Relaxed structures from a DFT study of the etch step NF3(g) → F (on 2 Ru) + 2 F (each on 3 Ru) + N (on 1 Ru) (NF3 breaking its N-F bond) on bare Ru(0001)

They can include metastable forms and reference structures, such as a clean host or a free molecule. Learned potentials proposed many of the starting structures, and made any amorphous part.

A slab (F3NRu64), relaxed in r2SCAN+rVV10 with the first 32 atoms held:
68
Lattice="10.788 0 0 -5.394 9.3427 0 0 0 25" pbc="T T F"
Ru 0 1.557 6
Ru 2.697 1.557 6
Ru 5.394 1.557 6
Ru 8.091 1.557 6
Ru -1.348 3.893 6
Ru 1.349 3.893 6
Ru 4.046 3.893 6
Ru 6.743 3.893 6
Ru -2.697 6.229 6
Ru 0 6.229 6
Ru 2.697 6.229 6
Ru 5.394 6.229 6
Ru -4.045 8.564 6
Ru -1.348 8.564 6
Ru 1.349 8.564 6
Ru 4.046 8.564 6
Ru 1.349 0.779 8.126
Ru 4.045 0.779 8.126
Ru 6.743 0.779 8.126
Ru 9.44 0.779 8.126
Ru 0 3.114 8.126
Ru 2.697 3.114 8.126
Ru 5.394 3.114 8.126
Ru 8.091 3.114 8.126
Ru -1.348 5.45 8.126
Ru 1.349 5.45 8.126
Ru 4.046 5.45 8.126
Ru 6.743 5.45 8.126
Ru -2.697 7.786 8.126
Ru 0 7.786 8.126
Ru 2.697 7.786 8.126
Ru 5.394 7.786 8.126
Ru -0.002 1.558 10.25
Ru 2.692 1.56 10.247
Ru 8.093 1.56 10.247
Ru -1.351 3.894 10.25
Ru 1.347 3.894 10.25
Ru -0.002 6.225 10.247
Ru 5.392 1.556 10.252
Ru 4.042 3.893 10.259
Ru 6.741 3.893 10.26
Ru -2.697 6.229 10.259
Ru 2.694 6.23 10.26
Ru 5.392 6.23 10.251
Ru -4.047 8.567 10.26
Ru -1.349 8.566 10.251
Ru 1.345 8.567 10.251
Ru 4.042 8.566 10.259
Ru 1.353 0.755 12.296
Ru 4.039 0.782 12.302
Ru 6.742 0.783 12.302
Ru 9.428 0.754 12.296
Ru 2.72 3.121 12.296
Ru 5.39 3.111 12.301
Ru 8.061 3.121 12.296
Ru -1.369 5.473 12.296
Ru 1.363 5.471 12.296
Ru 4.04 5.451 12.304
Ru 6.741 5.451 12.304
Ru -2.696 7.79 12.301
Ru -0.004 7.784 12.302
Ru 2.69 7.79 12.301
Ru 5.39 7.79 12.304
Ru -0.005 3.116 12.418
N -0.004 3.115 14.461
F 1.032 2.422 15.125
F -1.123 2.564 15.125
F 0.077 4.359 15.126

A slab (F3NRu64), relaxed in r2SCAN+rVV10 with the first 32 atoms held:
68
Lattice="10.788 0 0 -5.394 9.3427 0 0 0 25" pbc="T T F"
Ru 0 1.557 6
Ru 2.697 1.557 6
Ru 5.394 1.557 6
Ru 8.091 1.557 6
Ru -1.348 3.893 6
Ru 1.349 3.893 6
Ru 4.046 3.893 6
Ru 6.743 3.893 6
Ru -2.697 6.229 6
Ru 0 6.229 6
Ru 2.697 6.229 6
Ru 5.394 6.229 6
Ru -4.045 8.564 6
Ru -1.348 8.564 6
Ru 1.349 8.564 6
Ru 4.046 8.564 6
Ru 1.349 0.779 8.126
Ru 4.045 0.779 8.126
Ru 6.743 0.779 8.126
Ru 9.44 0.779 8.126
Ru 0 3.114 8.126
Ru 2.697 3.114 8.126
Ru 5.394 3.114 8.126
Ru 8.091 3.114 8.126
Ru -1.348 5.45 8.126
Ru 1.349 5.45 8.126
Ru 4.046 5.45 8.126
Ru 6.743 5.45 8.126
Ru -2.697 7.786 8.126
Ru 0 7.786 8.126
Ru 2.697 7.786 8.126
Ru 5.394 7.786 8.126
Ru -0.002 1.558 10.256
Ru 2.695 1.558 10.255
Ru 5.391 1.558 10.255
Ru 8.09 1.558 10.254
Ru -1.35 3.893 10.254
Ru 1.346 3.894 10.253
Ru 4.043 3.893 10.255
Ru 6.74 3.894 10.253
Ru -2.699 6.231 10.255
Ru -0.002 6.23 10.254
Ru 2.695 6.23 10.254
Ru 5.392 6.23 10.254
Ru -4.048 8.565 10.256
Ru -1.351 8.565 10.253
Ru 1.347 8.565 10.254
Ru 4.044 8.565 10.253
Ru 1.343 0.78 12.311
Ru 4.05 0.779 12.303
Ru 6.739 0.78 12.304
Ru 9.431 0.78 12.303
Ru -0.006 3.121 12.302
Ru 2.696 3.122 12.302
Ru 5.39 3.116 12.304
Ru 8.089 3.115 12.304
Ru 1.345 5.45 12.304
Ru -1.35 5.452 12.304
Ru 4.042 5.452 12.304
Ru 6.739 5.453 12.304
Ru -2.697 7.781 12.302
Ru -0.005 7.788 12.304
Ru 2.695 7.788 12.304
Ru 5.387 7.782 12.302
F 1.173 0.788 15.202
F 2.999 1.827 15.67
F -2.449 9.035 15.736
N 2.219 0.791 16.134
